Relaxed structures from a DFT study of the reaction H2O(g) → OH* + H* (dissociative adsorption; OH goes to the Al atom and H to the N atom) at two bonded surface atoms (bare Al and bare N) on clean AlN(11-20)

They can include metastable forms and reference structures, such as a clean host or a free molecule. Learned potentials proposed many of the starting structures, and made any amorphous part.

A slab (Al40H18N40O), relaxed in r2SCAN+rVV10 with the first 32 atoms held:
99
Lattice="10.7519 0 0 0 9.9456 0 0 0 22.5" pbc="T T F"
H 3.729 1.994 6
H 9.105 1.994 6
H 1.647 4.48 6
H 7.022 4.48 6
H 3.729 6.966 6
H 9.105 6.966 6
H 1.647 9.453 6
H 7.022 9.453 6
H 1.376 2.213 6.469
H 6.752 2.213 6.469
H 4 4.699 6.469
H 9.376 4.699 6.469
H 1.376 7.186 6.469
H 6.752 7.186 6.469
H 4 9.672 6.469
H 9.376 9.672 6.469
Al 0.896 0 7.3
Al 6.272 0 7.3
N 0.896 1.898 7.3
N 6.272 1.898 7.3
Al 4.48 2.486 7.3
Al 9.856 2.486 7.3
N 4.48 4.385 7.3
N 9.856 4.385 7.3
Al 0.896 4.973 7.3
Al 6.272 4.973 7.3
N 0.896 6.871 7.3
N 6.272 6.871 7.3
Al 4.48 7.459 7.3
Al 9.856 7.459 7.3
N 4.48 9.357 7.3
N 9.856 9.357 7.3
Al 3.562 0.02 8.848
Al 8.935 0.021 8.847
Al 1.816 2.508 8.844
Al 7.191 2.507 8.847
Al 3.562 4.999 8.846
Al 8.934 4.994 8.844
Al 1.819 7.481 8.847
Al 7.19 7.482 8.849
N 3.597 1.91 8.863
N 8.974 1.911 8.864
N 1.778 4.397 8.863
N 7.153 4.396 8.864
N 3.603 6.887 8.867
N 8.974 6.884 8.865
N 1.777 9.369 8.864
N 7.154 9.371 8.864
Al 0.883 0.016 10.395
Al 6.263 0.013 10.4
N 0.908 1.916 10.393
N 6.288 1.914 10.394
Al 4.493 2.495 10.395
Al 9.862 2.499 10.397
N 4.469 4.397 10.395
N 9.834 4.401 10.397
Al 0.877 4.988 10.386
Al 6.262 4.995 10.393
N 0.902 6.887 10.398
N 6.294 6.891 10.398
Al 4.495 7.481 10.416
Al 9.858 7.477 10.4
N 4.468 9.382 10.394
N 9.839 9.376 10.399
N 3.584 1.909 11.963
N 8.959 1.898 11.967
Al 1.806 2.493 11.987
Al 7.175 2.484 11.997
N 1.788 4.389 11.953
N 7.152 4.382 11.963
Al 3.569 4.997 11.967
Al 8.929 4.981 11.993
N 3.591 6.883 11.951
N 8.966 6.878 11.979
Al 1.822 7.464 11.975
Al 7.159 7.469 12.019
N 1.789 9.362 11.962
N 7.165 9.366 11.972
Al 3.58 9.943 12.005
Al 8.946 9.944 12.004
Al 0.747 0.121 13.318
Al 6.092 0.103 13.325
Al 4.625 2.596 13.33
Al 10.005 2.595 13.321
Al 0.718 5.064 13.293
Al 6.115 5.094 13.319
Al 10.032 7.562 13.332
N 0.895 1.89 13.484
N 6.259 1.881 13.485
N 4.45 4.382 13.52
N 9.839 4.364 13.484
N 0.935 6.833 13.516
N 6.243 6.854 13.486
Al 4.545 7.533 13.49
N 4.466 9.34 13.495
N 9.875 9.329 13.489
H 3.76 5.657 14.55
H 2.559 6.741 14.582
O 3.526 6.62 14.8

A slab (Al40H18N40O), relaxed in r2SCAN+rVV10 with the first 32 atoms held:
99
Lattice="10.7519 0 0 0 9.9456 0 0 0 22.5" pbc="T T F"
H 3.729 1.994 6
H 9.105 1.994 6
H 1.647 4.48 6
H 7.022 4.48 6
H 3.729 6.966 6
H 9.105 6.966 6
H 1.647 9.453 6
H 7.022 9.453 6
H 1.376 2.213 6.469
H 6.752 2.213 6.469
H 4 4.699 6.469
H 9.376 4.699 6.469
H 1.376 7.186 6.469
H 6.752 7.186 6.469
H 4 9.672 6.469
H 9.376 9.672 6.469
Al 0.896 0 7.3
Al 6.272 0 7.3
N 0.896 1.898 7.3
N 6.272 1.898 7.3
Al 4.48 2.486 7.3
Al 9.856 2.486 7.3
N 4.48 4.385 7.3
N 9.856 4.385 7.3
Al 0.896 4.973 7.3
Al 6.272 4.973 7.3
N 0.896 6.871 7.3
N 6.272 6.871 7.3
Al 4.48 7.459 7.3
Al 9.856 7.459 7.3
N 4.48 9.357 7.3
N 9.856 9.357 7.3
Al 3.559 0.022 8.842
Al 8.935 0.021 8.845
Al 1.814 2.51 8.845
Al 7.193 2.513 8.849
Al 3.565 4.995 8.848
Al 8.93 4.994 8.846
Al 1.813 7.481 8.847
Al 7.191 7.479 8.846
N 3.598 1.912 8.861
N 8.974 1.91 8.863
N 1.781 4.398 8.864
N 7.145 4.4 8.875
N 3.597 6.881 8.865
N 8.974 6.883 8.863
N 1.778 9.37 8.863
N 7.153 9.369 8.861
Al 0.88 0.019 10.391
Al 6.268 0.014 10.395
N 0.91 1.92 10.393
N 6.291 1.915 10.399
Al 4.501 2.5 10.382
Al 9.863 2.503 10.397
N 4.472 4.397 10.412
N 9.835 4.402 10.393
Al 0.876 4.99 10.391
Al 6.272 4.992 10.439
N 0.905 6.888 10.393
N 6.283 6.889 10.387
Al 4.497 7.479 10.39
Al 9.858 7.472 10.401
N 4.466 9.378 10.389
N 9.841 9.373 10.392
N 3.588 1.913 11.949
Al 3.567 0.01 11.98
N 8.969 1.894 11.966
Al 1.802 2.497 11.991
Al 7.194 2.504 12.002
N 1.803 4.397 11.959
N 7.137 4.39 12.003
Al 3.568 5.009 11.951
Al 8.926 4.966 12.001
N 3.577 6.885 11.96
N 8.957 6.867 11.968
Al 7.165 7.443 12.003
Al 1.795 7.476 11.991
N 7.17 9.349 11.953
N 1.788 9.369 11.955
Al 8.946 9.944 11.995
Al 0.74 0.106 13.322
Al 6.127 0.077 13.318
Al 4.654 2.523 13.306
Al 10.022 2.592 13.325
Al 0.725 5.095 13.297
Al 4.644 7.598 13.297
Al 9.999 7.562 13.336
N 6.284 1.848 13.482
N 0.91 1.874 13.486
N 4.473 4.349 13.493
N 9.873 4.353 13.459
N 0.897 6.858 13.486
N 6.238 6.859 13.467
N 9.859 9.334 13.484
N 4.465 9.364 13.478
Al 6.333 5.048 13.632
H 4.049 4.636 14.375
O 6.908 4.464 15.143
H 7.022 3.514 15.209

A slab (Al40H18N40O), relaxed in r2SCAN+rVV10 with the first 32 atoms held:
99
Lattice="10.7519 0 0 0 9.9456 0 0 0 22.5" pbc="T T F"
H 3.729 1.994 6
H 9.105 1.994 6
H 1.647 4.48 6
H 7.022 4.48 6
H 3.729 6.966 6
H 9.105 6.966 6
H 1.647 9.453 6
H 7.022 9.453 6
H 1.376 2.213 6.469
H 6.752 2.213 6.469
H 4 4.699 6.469
H 9.376 4.699 6.469
H 1.376 7.186 6.469
H 6.752 7.186 6.469
H 4 9.672 6.469
H 9.376 9.672 6.469
Al 0.896 0 7.3
Al 6.272 0 7.3
N 0.896 1.898 7.3
N 6.272 1.898 7.3
Al 4.48 2.486 7.3
Al 9.856 2.486 7.3
N 4.48 4.385 7.3
N 9.856 4.385 7.3
Al 0.896 4.973 7.3
Al 6.272 4.973 7.3
N 0.896 6.871 7.3
N 6.272 6.871 7.3
Al 4.48 7.459 7.3
Al 9.856 7.459 7.3
N 4.48 9.357 7.3
N 9.856 9.357 7.3
Al 3.559 0.023 8.843
Al 8.934 0.022 8.844
Al 1.814 2.51 8.846
Al 7.192 2.513 8.846
Al 8.931 4.994 8.848
Al 1.813 7.481 8.847
Al 7.191 7.479 8.844
N 3.597 1.913 8.863
N 8.975 1.911 8.862
N 1.78 4.398 8.867
N 7.146 4.4 8.873
Al 3.565 4.994 8.851
N 3.596 6.881 8.865
N 8.974 6.882 8.862
N 1.778 9.37 8.863
N 7.153 9.369 8.859
Al 0.88 0.018 10.392
Al 6.266 0.017 10.392
N 0.911 1.92 10.395
N 6.289 1.916 10.389
Al 4.499 2.498 10.387
Al 9.865 2.502 10.395
N 4.469 4.396 10.418
N 9.84 4.401 10.399
Al 0.88 4.991 10.395
Al 6.27 4.992 10.435
N 0.905 6.889 10.395
N 6.28 6.887 10.379
Al 4.494 7.478 10.391
Al 9.858 7.473 10.398
N 4.463 9.378 10.392
N 9.842 9.374 10.391
N 7.171 9.343 11.941
Al 3.565 0.014 11.985
Al 8.941 0.001 11.99
N 3.584 1.92 11.958
N 8.968 1.898 11.96
Al 1.798 2.497 11.996
Al 7.189 2.502 11.997
N 1.799 4.397 11.975
N 7.137 4.39 11.994
Al 3.573 5.002 11.965
Al 8.921 4.965 11.997
N 3.571 6.878 11.961
N 8.956 6.865 11.965
Al 7.163 7.444 11.989
Al 1.793 7.474 11.995
N 1.786 9.369 11.959
Al 0.735 0.111 13.321
Al 6.125 0.061 13.31
Al 4.665 2.516 13.317
Al 10.006 2.588 13.329
Al 0.711 5.093 13.305
Al 4.639 7.597 13.293
Al 9.995 7.57 13.327
N 6.279 1.823 13.445
N 6.234 6.865 13.448
N 0.898 1.88 13.489
N 4.496 4.349 13.521
N 9.848 4.356 13.488
N 0.886 6.855 13.488
N 9.854 9.339 13.481
N 4.457 9.359 13.48
Al 6.346 5.054 13.625
H 4.046 4.632 14.391
O 6.995 4.465 15.102
H 7.949 4.447 15.191
